Relaxed crystal structures

YHfFe4 (F-43m), relaxed in PBE:
{"group": "F-43m", "cell": {"a": 7.131}, "sites": [["Y", "4a", 0, 0, 0], ["Hf", "4c", 0.25, 0.25, 0.25], ["Fe", "16e", 0.6244, 0.6244, 0.6244]]}

YThFe4 (F-43m), relaxed in r2SCAN:
{"group": "F-43m", "cell": {"a": 7.401}, "sites": [["Y", "4a", 0, 0, 0], ["Th", "4c", 0.25, 0.25, 0.25], ["Fe", "16e", 0.6247, 0.6247, 0.6247]]}
